Relaxed point defects in BaBi2O6 (P-31m)

Each is one defect in a periodic cell, named by the atoms that it adds and removes. Nearby atoms may have rearranged, and its site needn't be the most stable one. Unless it was free, the lattice is the bulk crystal's, which may come from another functional.

Li in place of one Bi atom (Ba6Bi11LiO36, charge -4), loosely relaxed in r2SCAN:
54
Lattice="8.4089 4.8549 0 0 9.7098 0 0 0 11.5613" pbc="T T T"
Ba 2.672 4.768 0.211
Ba 8.404 5.005 0.208
Ba 5.738 9.633 0.213
O 1.76 2.91 1.573
O 7.255 6.728 1.589
O 7.807 9.788 1.57
O 4.882 4.857 1.736
O 1.756 6.724 1.679
O 4.511 7.858 1.668
O 2.151 9.682 1.673
O 4.568 11.511 1.731
O 7.375 12.772 1.736
Bi 2.69 1.684 2.885
Bi 5.714 6.538 2.889
Bi 2.809 8.092 2.889
Li 8.391 8.076 2.895
Bi 8.408 11.2 2.889
Bi 5.608 12.943 2.89
O 1.042 7.909 4.044
O 3.535 9.713 4.038
O 3.894 3.012 4.097
O 6.255 4.829 4.107
O 3.85 6.663 4.056
O 6.658 11.581 4.109
O 1.158 1.862 4.196
O 0.603 4.923 4.196
O 6.658 7.768 4.192
Ba 0.003 0.153 5.565
Ba 2.671 4.795 5.568
Ba 5.737 9.625 5.564
O 1.743 3.006 7.476
O 4.907 4.859 7.463
O 1.762 6.678 7.508
O 7.336 6.705 7.478
O 4.55 7.898 7.503
O 2.1 9.697 7.502
O 7.743 9.714 7.482
O 4.555 11.524 7.463
O 7.368 12.748 7.464
Bi 5.612 12.946 8.638
Bi 0.005 3.234 8.667
Bi 5.594 6.467 8.669
Bi 2.807 8.093 8.701
Bi 2.814 11.32 8.665
Bi 8.406 11.345 8.672
O 3.863 3.042 9.828
O 6.31 4.847 9.835
O 6.646 11.53 9.837
O 1.072 1.844 9.855
O 0.671 4.86 9.853
O 3.859 6.67 9.875
O 1.049 7.889 9.877
O 6.675 7.858 9.857
O 3.508 9.718 9.874

Li in place of one Bi atom (Ba6Bi11LiO36, charge -2), loosely relaxed in r2SCAN:
54
Lattice="8.4089 4.8549 0 0 9.7098 0 0 0 11.5613" pbc="T T T"
Ba 2.995 4.795 0.085
Ba 5.381 10.057 0.086
Ba 8.326 14.387 0.112
O 7.023 12.462 1.432
O 1.341 2.923 1.499
O 1.894 6.709 1.525
O 7.549 6.897 1.529
O 4.135 11.978 1.518
O 5.229 5.104 1.584
O 2.192 9.777 1.561
O 4.727 8.054 1.684
O 0.01 3.174 1.929
Bi 2.836 8.111 2.733
Bi 5.572 3.322 2.804
Bi 2.618 1.685 2.935
Bi 0.03 6.224 2.876
Bi 5.755 6.661 2.943
O 1.013 7.919 3.81
O 3.555 9.749 3.925
O 3.813 3.133 4.004
Li 0.052 3.253 4.048
O 6.316 4.91 4.031
O 3.871 6.708 3.952
O 6.584 11.674 4.034
O 1.094 1.734 4.248
O 6.635 7.922 4.227
O 0.658 4.95 4.414
Ba 2.826 4.935 5.695
Ba 5.665 9.817 5.671
Ba 8.403 14.446 5.662
O 1.704 6.735 7.449
O 2.126 9.721 7.447
O 4.94 4.875 7.484
O 4.545 7.874 7.454
O 4.512 11.585 7.462
O 7.33 12.686 7.47
O 1.736 3.099 7.557
O 7.385 6.67 7.561
O 7.695 9.696 7.569
Bi 2.803 8.098 8.639
Bi 2.772 1.629 8.653
Bi 5.605 3.247 8.659
Bi 0.005 6.47 8.695
Bi 5.603 6.5 8.692
Bi 8.4 8.098 8.772
O 3.818 6.671 9.834
O 1.057 7.917 9.832
O 3.487 9.712 9.832
O 1.052 1.793 9.901
O 3.917 2.91 9.912
O 0.707 4.882 9.939
O 6.214 4.861 9.909
O 6.607 7.936 9.906
O 6.692 11.603 9.893

Li in place of one Bi atom (Ba6Bi11LiO36), loosely relaxed in r2SCAN:
54
Lattice="8.4089 4.8549 0 0 9.7098 0 0 0 11.5613" pbc="T T T"
Ba 2.932 4.865 0.047
Ba 8.365 14.42 0.003
O 1.349 2.856 1.412
O 7.574 6.802 1.524
O 5.281 4.973 1.551
O 4.667 7.9 1.619
O 2.161 9.727 1.627
O 4.266 11.843 1.552
O 7.259 12.345 1.583
O 1.693 6.747 1.682
O 0.02 3.127 1.807
Bi 5.573 3.262 2.818
Bi 2.912 8.137 2.8
Bi 2.629 1.687 2.931
Bi 5.769 6.572 2.909
Bi 0.071 6.6 3.077
O 3.865 6.629 3.922
Li 8.404 8.127 3.867
O 3.625 9.78 3.922
O 3.844 3.134 3.994
O 6.381 4.823 3.99
O 0.686 4.971 4.037
O 1.137 8.082 4.046
O 6.623 11.614 4.099
O 6.618 7.846 4.202
O 1.161 1.902 4.285
Ba 2.771 4.848 5.743
Ba 8.367 4.994 5.79
Ba 5.604 9.708 5.766
O 1.701 6.712 7.449
O 2.124 9.738 7.443
O 1.691 3.074 7.543
O 4.918 4.899 7.479
O 4.519 7.871 7.464
O 7.711 9.71 7.536
O 4.494 11.595 7.464
O 7.324 12.732 7.467
O 7.325 6.744 7.559
Bi 5.584 3.264 8.648
Bi 2.776 8.108 8.625
Bi 2.758 1.642 8.665
Bi 5.574 6.511 8.71
Bi 8.387 11.345 8.675
Bi 8.378 8.119 8.783
O 1.056 7.89 9.836
O 3.439 9.718 9.844
O 1.031 1.811 9.898
O 3.873 2.976 9.893
O 0.661 4.905 9.944
O 6.209 4.874 9.895
O 3.808 6.719 9.863
O 6.591 7.944 9.919
O 6.666 11.62 9.888
Ba 5.422 9.894 11.539

Li in place of one Bi atom (Ba6Bi11LiO36, charge +2), loosely relaxed in r2SCAN:
54
Lattice="8.4089 4.8549 0 0 9.7098 0 0 0 11.5613" pbc="T T T"
Ba 2.965 4.855 0.048
Ba 5.371 9.891 0.006
O 8.346 9.468 0.821
O 7.993 8.236 1.041
O 0.572 2.548 1.224
O 1.664 6.849 1.551
O 4.257 11.905 1.642
O 7.238 12.4 1.588
O 5.31 4.955 1.65
O 4.593 7.789 1.669
O 2.245 9.827 1.668
Bi 2.818 8.111 2.796
Bi 0.08 6.51 2.948
Bi 5.645 12.948 2.922
Bi 5.536 6.487 3.088
Bi 2.844 11.289 3.104
Li 0.04 3.195 3.674
O 0.853 4.823 3.679
O 6.664 7.882 3.947
O 3.703 6.597 4.022
O 1.051 8.022 3.988
O 3.663 9.624 4.024
O 6.671 11.461 4.043
O 1.14 1.817 4.099
O 6.332 4.816 4.142
O 3.965 3.015 4.185
Ba 0.018 0.036 5.884
Ba 2.709 4.788 5.854
Ba 5.646 9.658 5.877
O 1.709 6.664 7.52
O 4.546 7.842 7.55
O 2.138 9.681 7.517
O 4.508 11.527 7.525
O 7.325 12.676 7.501
O 1.683 2.966 7.575
O 4.891 4.847 7.555
O 7.312 6.7 7.582
O 7.779 9.656 7.558
Bi 2.792 8.052 8.7
Bi 2.78 11.291 8.733
Bi 8.383 11.303 8.725
Bi 5.592 12.919 8.695
Bi 5.58 6.452 8.77
Bi 8.383 8.05 8.811
O 6.237 4.815 9.948
O 3.835 6.68 9.942
O 1.057 7.825 9.897
O 3.399 9.663 9.935
O 6.668 11.547 9.928
O 1.049 1.79 9.978
O 3.887 2.921 9.953
O 0.687 4.834 9.988
O 6.642 7.857 10.01
Ba 0.012 9.508 11.56

Li in place of one Bi atom (Ba6Bi11LiO36, charge -1, atomic moments summing to 0.8 μB), loosely relaxed in r2SCAN:
54
Lattice="8.4089 4.8549 0 0 9.7098 0 0 0 11.5613" pbc="T T T"
Ba 5.418 9.96 0.049
Ba 2.973 4.826 0.085
Ba 8.338 14.421 0.075
O 1.342 2.878 1.443
O 7.529 6.912 1.49
O 4.197 11.92 1.526
O 7.142 12.401 1.509
O 5.274 5.036 1.564
O 1.798 6.73 1.584
O 4.682 7.966 1.647
O 2.168 9.753 1.59
O 0.019 3.173 1.859
Bi 5.576 3.29 2.819
Bi 2.86 8.122 2.765
Bi 2.63 1.684 2.924
Bi 5.76 6.622 2.926
Bi 0.043 6.386 2.952
Li 0.027 3.241 3.923
O 3.871 6.672 3.939
O 1.065 7.977 3.922
O 3.596 9.761 3.911
O 3.82 3.139 3.993
O 6.342 4.877 4.015
O 6.588 11.652 4.08
O 0.724 4.911 4.233
O 6.634 7.888 4.212
O 1.13 1.796 4.258
Ba 2.822 4.891 5.727
Ba 8.383 4.861 5.723
Ba 5.621 9.758 5.711
O 4.939 4.891 7.488
O 1.706 6.72 7.464
O 4.531 7.876 7.469
O 2.128 9.729 7.45
O 4.5 11.598 7.464
O 7.328 12.715 7.476
O 1.714 3.088 7.554
O 7.356 6.702 7.563
O 7.7 9.707 7.555
Bi 2.788 8.106 8.644
Bi 2.765 1.635 8.665
Bi 5.595 3.256 8.658
Bi 5.59 6.51 8.708
Bi 8.398 11.34 8.691
Bi 8.387 8.108 8.776
O 1.048 7.916 9.838
O 3.47 9.719 9.844
O 1.038 1.801 9.898
O 3.891 2.951 9.901
O 0.682 4.894 9.938
O 6.207 4.869 9.909
O 3.814 6.696 9.857
O 6.598 7.947 9.915
O 6.672 11.608 9.894

Li in place of one Bi atom (Ba6Bi11LiO36, charge +1, atomic moments summing to 0.9 μB), loosely relaxed in r2SCAN:
54
Lattice="8.4089 4.8549 0 0 9.7098 0 0 0 11.5613" pbc="T T T"
Ba 2.976 4.94 0.005
O 1.286 2.884 1.301
O 7.605 6.85 1.469
O 5.28 4.986 1.588
O 1.642 6.792 1.637
O 4.612 7.857 1.615
O 8.405 7.974 1.622
O 2.187 9.776 1.627
O 4.247 11.867 1.587
O 7.214 12.34 1.604
Bi 2.854 8.13 2.79
Bi 5.579 3.285 2.865
Bi 2.732 1.63 2.986
Bi 5.658 6.567 2.971
Bi 0.058 6.597 3.074
O 3.779 6.615 3.937
O 3.654 9.718 3.944
O 0.73 4.945 3.954
O 6.362 4.86 4.036
O 1.102 8.097 4.028
Li 8.393 8.135 3.96
O 1.119 1.843 4.135
O 3.859 3.105 4.063
O 6.591 7.903 4.116
O 6.635 11.644 4.137
Ba 2.777 4.864 5.813
Ba 8.377 4.944 5.847
Ba 5.6 9.734 5.834
O 1.692 6.733 7.435
O 2.153 9.754 7.444
O 4.932 4.892 7.505
O 4.534 7.856 7.455
O 7.73 9.705 7.547
O 4.506 11.601 7.502
O 7.325 12.729 7.498
O 1.702 3.066 7.567
O 7.342 6.748 7.566
Bi 2.79 8.11 8.609
Bi 2.77 1.646 8.7
Bi 5.589 3.266 8.691
Bi 5.595 6.511 8.717
Bi 8.401 11.336 8.688
Bi 8.39 8.116 8.803
O 1.089 7.867 9.84
O 1.03 1.801 9.921
O 3.883 2.97 9.94
O 6.212 4.883 9.931
O 3.829 6.739 9.855
O 6.604 7.94 9.94
O 3.438 9.707 9.854
O 6.69 11.626 9.92
O 0.677 4.9 9.962
Ba 5.411 9.893 11.526
Ba 8.394 14.345 11.541
